Relaxed crystal structures

EuRhO3 (Pnma), relaxed in PBE:
{"group": "Pnma", "cell": {"a": 5.788, "b": 7.772, "c": 5.401}, "sites": [["Eu", "4c", 0.0743, 0.25, 0.4762], ["Rh", "4a", 0, 0, 0], ["O", "4c", 0.4637, 0.25, 0.6114], ["O", "8d", 0.1962, 0.5541, 0.6874]]}

Eu2GdTaO6 (P21/c), relaxed in PBE:
{"group": "P2_1/n", "cell": {"a": 5.8, "b": 5.978, "c": 8.299, "beta": 90.33}, "sites": [["Eu", "4e", 0.5154, 0.5505, 0.2511], ["Gd", "2c", 0, 0.5, 0], ["Ta", "2b", 0.5, 0, 0], ["O", "4e", 0.2216, 0.1895, -0.0514], ["O", "4e", 0.3157, 0.7229, -0.059], ["O", "4e", 0.3971, -0.0365, 0.2312]]}

Eu2SiO4 (P21/m), relaxed in PBE:
{"group": "P2_1/m", "cell": {"a": 5.541, "b": 7.391, "c": 5.826, "beta": 116.36}, "sites": [["Eu", "2a", 0, 0, 0], ["Eu", "2e", 0.2816, 0.25, 0.6345], ["Si", "2e", 0.6514, 0.25, 0.3481], ["O", "2e", 0.3174, 0.25, 0.2276], ["O", "2e", 0.7637, 0.25, 0.668], ["O", "4f", 0.2372, 0.5702, 0.7394]]}

Eu2AlTaO6 (I4/m), relaxed in PBE:
{"group": "I4/m", "cell": {"a": 5.518, "c": 7.878}, "sites": [["Eu", "4d", 0, 0.5, 0.25], ["Al", "2a", 0, 0, 0], ["Ta", "2b", 0, 0, 0.5], ["O", "4e", 0, 0, 0.2449], ["O", "8h", 0.2118, 0.2776, 0]]}

Eu2AlTaO6 (R-3), relaxed in PBE:
{"group": "R-3", "cell": {"a": 5.547, "c": 13.505}, "sites": [["Eu", "6c", 0, 0, 0.2495], ["Al", "3a", 0, 0, 0], ["Ta", "3b", 0, 0, 0.5], ["O", "18f", 0.2023, 0.3262, 0.0817]]}

Eu2GaTaO6 (P21/c), relaxed in PBE:
{"group": "P2_1/n", "cell": {"a": 5.614, "b": 5.622, "c": 7.923, "beta": 89.92}, "sites": [["Eu", "4e", 0.5068, 0.5268, 0.2509], ["Ga", "2c", 0, 0.5, 0], ["Ta", "2b", 0.5, 0, 0], ["O", "4e", 0.2248, 0.2249, -0.0336], ["O", "4e", 0.2755, 0.725, -0.0348], ["O", "4e", 0.4355, -0.0097, 0.25]]}

EuBeO2 (Cmce), relaxed in PBE:
{"group": "Cmce", "cell": {"a": 5.273, "b": 10.252, "c": 6.869}, "sites": [["Eu", "8f", 0, 0.3348, 0.0613], ["Be", "8f", 0, 0.0536, 0.1392], ["O", "8e", 0.25, 0.1094, 0.25], ["O", "8f", 0, 0.3917, 0.4079]]}

Eu2CrTaO6 (P21/c), relaxed in PBE:
{"group": "P2_1/n", "cell": {"a": 5.578, "b": 5.604, "c": 7.889, "beta": 89.86}, "sites": [["Eu", "4e", 0.5071, 0.5312, 0.2512], ["Cr", "2c", 0, 0.5, 0], ["Ta", "2b", 0.5, 0, 0], ["O", "4e", 0.221, 0.2221, -0.0328], ["O", "4e", 0.2784, 0.7217, -0.0339], ["O", "4e", 0.4369, -0.0102, 0.2504]]}

EuO (Fm-3m), relaxed in PBE:
{"group": "Fm-3m", "cell": {"a": 5.062}, "sites": [["Eu", "4a", 0, 0, 0], ["O", "4b", 0.5, 0.5, 0.5]]}

Eu2HfO4 (P21/c), relaxed in PBE:
{"group": "P2_1/c", "cell": {"a": 6.879, "b": 5.819, "c": 5.834, "beta": 113.46}, "sites": [["Eu", "4e", 0.6949, 0.0112, 0.3199], ["Hf", "2a", 0, 0, 0], ["O", "4e", 0.3258, -0.0762, 0.1262], ["O", "4e", 0.0509, 0.2125, 0.3115]]}
